Relaxed surfaces of GaTi4Se4S4 (F-43m)

Miller indices refer to the conventional cell with roughly a = 10.4 Å. A slab's termination, or an adsorbate's site, needn't be the most stable one. Unless it was free, the lattice is the bulk crystal's, which may come from another functional.

A (100) slab with O added as an adsorbate (2 Ga, 1 O, 8 S, 8 Se and 8 Ti atoms, net moment 1.7 μB), relaxed in RPBE with the first 13 atoms held:
27
Lattice="7.4679 0 0 0 7.4679 0 0 0 22.8111" pbc="T T F"
Se 2.104 0 5.975
Se 5.364 0 5.975
S 2.05 3.734 6.356
S 5.418 3.734 6.356
Ti 3.734 2.033 6.683
Ti 3.734 5.434 6.683
Ga 0 0 7.295
Ti 2.092 3.734 8.801
Ti 5.376 3.734 8.801
Se 0 1.997 8.857
Se 0 5.471 8.857
S 3.734 1.94 8.971
S 3.734 5.528 8.971
S 5.796 0 11.34
S 1.826 0 11.417
Se 5.828 3.734 11.387
Ti 0.174 1.63 11.543
Se 1.835 3.734 11.504
Ti 0.174 5.838 11.543
Ga 3.907 3.734 13
Ti 5.731 0 13.626
S 7.385 1.708 13.919
S 7.385 5.76 13.919
Ti 1.742 0 14.406
Se 3.885 1.707 14.385
Se 3.885 5.761 14.385
O 1.62 0 16.022

A (100) slab (2 Ga, 8 S, 8 Se and 8 Ti atoms), relaxed in RPBE with the first 13 atoms held:
26
Lattice="7.4679 0 0 0 7.4679 0 0 0 22.8111" pbc="T T F"
Se 2.104 0 5.975
Se 5.364 0 5.975
S 2.05 3.734 6.356
S 5.418 3.734 6.356
Ti 3.734 2.033 6.683
Ti 3.734 5.434 6.683
Ga 0 0 7.295
Ti 2.092 3.734 8.801
Ti 5.376 3.734 8.801
Se 0 1.997 8.857
Se 0 5.471 8.857
S 3.734 1.94 8.971
S 3.734 5.528 8.971
S 1.816 0 11.343
S 5.703 0 11.342
Ti 0.028 1.646 11.512
Se 1.762 3.734 11.458
Se 5.747 3.734 11.451
Ti 0.028 5.822 11.512
Ga 3.763 3.734 13.024
Ti 1.722 0 13.633
Ti 5.787 0 13.629
S 0.019 1.685 13.956
S 0.019 5.783 13.956
Se 3.755 1.627 14.337
Se 3.755 5.841 14.337

A (100) slab with CO added as an adsorbate (1 C, 2 Ga, 1 O, 8 S, 8 Se and 8 Ti atoms), relaxed in RPBE with the first 13 atoms held:
28
Lattice="7.4679 0 0 0 7.4679 0 0 0 22.8111" pbc="T T F"
Se 2.104 0 5.975
Se 5.364 0 5.975
S 2.05 3.734 6.356
S 5.418 3.734 6.356
Ti 3.734 2.033 6.683
Ti 3.734 5.434 6.683
Ga 0 0 7.295
Ti 2.092 3.734 8.801
Ti 5.376 3.734 8.801
Se 0 1.997 8.857
Se 0 5.471 8.857
S 3.734 1.94 8.971
S 3.734 5.528 8.971
S 1.746 0 11.322
S 5.631 0 11.381
Se 1.679 3.734 11.417
Ti 7.389 1.613 11.53
Se 5.702 3.734 11.467
Ti 7.389 5.855 11.53
Ga 3.662 3.734 12.962
Ti 1.751 0 13.604
Ti 5.818 0 13.768
S 0.075 1.709 13.951
S 0.076 5.758 13.951
Se 3.699 1.661 14.32
Se 3.699 5.807 14.32
C 5.899 7.467 15.972
O 5.978 7.466 17.114
